Relaxed structures: V7Ni

In V7Ni, one Ni atom in 4 was replaced by Co or Cu. All runs used one cell of 32 atoms, in which the atoms and the lattice relaxed.

Co substituting for Ni in V7Ni (Im-3m), 1 in 4, relaxed in r2SCAN (our DFT code):
{"group": "Fm-3m", "cell": {"a": 11.774}, "sites": [["Co", "4a", 0, 0, 0], ["Ni", "4b", 0, 0, 0.5], ["Ni", "8c", 0.25, 0.25, 0.25], ["V", "24d", 0, 0.25, 0.25], ["V", "24e", 0, 0, 0.2506], ["V", "32f", 0.1235, 0.1235, 0.1235], ["V", "32f", 0.1254, 0.1254, 0.3746]]}

Co substituting for Ni in V7Ni (Im-3m), 1 in 4, relaxed in PBEsol (our DFT code):
{"group": "Fm-3m", "cell": {"a": 11.691}, "sites": [["Co", "4a", 0, 0, 0], ["Ni", "4b", 0, 0, 0.5], ["Ni", "8c", 0.25, 0.25, 0.25], ["V", "24d", 0, 0.25, 0.25], ["V", "24e", 0, 0, 0.2506], ["V", "32f", 0.1237, 0.1237, 0.1237], ["V", "32f", 0.1254, 0.1254, 0.3746]]}

Co substituting for Ni in V7Ni (Im-3m), 1 in 4, relaxed in BEEF-vdW (VASP):
{"group": "Fm-3m", "cell": {"a": 11.857}, "sites": [["Co", "4a", 0, 0, 0], ["Ni", "4b", 0, 0, 0.5], ["Ni", "8c", 0.25, 0.25, 0.25], ["V", "24d", 0, 0.25, 0.25], ["V", "24e", 0, 0, 0.2505], ["V", "32f", 0.1236, 0.1236, 0.1236], ["V", "32f", 0.1254, 0.1254, 0.3746]]}

Co substituting for Ni in V7Ni (Im-3m), 1 in 4, relaxed in HSE06 (our DFT code):
{"group": "Fm-3m", "cell": {"a": 11.714}, "sites": [["Co", "4a", 0, 0, 0], ["Ni", "4b", 0, 0, 0.5], ["Ni", "8c", 0.25, 0.25, 0.25], ["V", "24d", 0, 0.25, 0.25], ["V", "24e", 0, 0, 0.2504], ["V", "32f", 0.1231, 0.1231, 0.1231], ["V", "32f", 0.1256, 0.1256, 0.3744]]}

Cu substituting for Ni in V7Ni (Im-3m), 1 in 4, relaxed in r2SCAN (our DFT code):
{"group": "Fm-3m", "cell": {"a": 11.798}, "sites": [["Cu", "4a", 0, 0, 0], ["Ni", "4b", 0, 0, 0.5], ["Ni", "8c", 0.25, 0.25, 0.25], ["V", "24d", 0, 0.25, 0.25], ["V", "24e", 0, 0, 0.2503], ["V", "32f", 0.1247, 0.1247, 0.3753], ["V", "32f", 0.1262, 0.1262, 0.1262]]}

Cu substituting for Ni in V7Ni (Im-3m), 1 in 4, relaxed in PBEsol (our DFT code):
{"group": "Fm-3m", "cell": {"a": 11.713}, "sites": [["Cu", "4a", 0, 0, 0], ["Ni", "4b", 0, 0, 0.5], ["Ni", "8c", 0.25, 0.25, 0.25], ["V", "24d", 0, 0.25, 0.25], ["V", "24e", 0, 0, 0.2503], ["V", "32f", 0.1248, 0.1248, 0.3752], ["V", "32f", 0.1261, 0.1261, 0.1261]]}

Cu substituting for Ni in V7Ni (Im-3m), 1 in 4, relaxed in BEEF-vdW (VASP):
{"group": "Fm-3m", "cell": {"a": 11.882}, "sites": [["Cu", "4a", 0, 0, 0], ["Ni", "4b", 0, 0, 0.5], ["Ni", "8c", 0.25, 0.25, 0.25], ["V", "24d", 0, 0.25, 0.25], ["V", "24e", 0, 0, 0.25], ["V", "32f", 0.1247, 0.1247, 0.3753], ["V", "32f", 0.1262, 0.1262, 0.1262]]}

Cu substituting for Ni in V7Ni (Im-3m), 1 in 4, relaxed in HSE06 (our DFT code):
{"group": "Fm-3m", "cell": {"a": 11.739}, "sites": [["Cu", "4a", 0, 0, 0], ["Ni", "4b", 0, 0, 0.5], ["Ni", "8c", 0.25, 0.25, 0.25], ["V", "24d", 0, 0.25, 0.25], ["V", "24e", 0, 0, 0.2507], ["V", "32f", 0.1246, 0.1246, 0.3754], ["V", "32f", 0.1261, 0.1261, 0.1261]]}
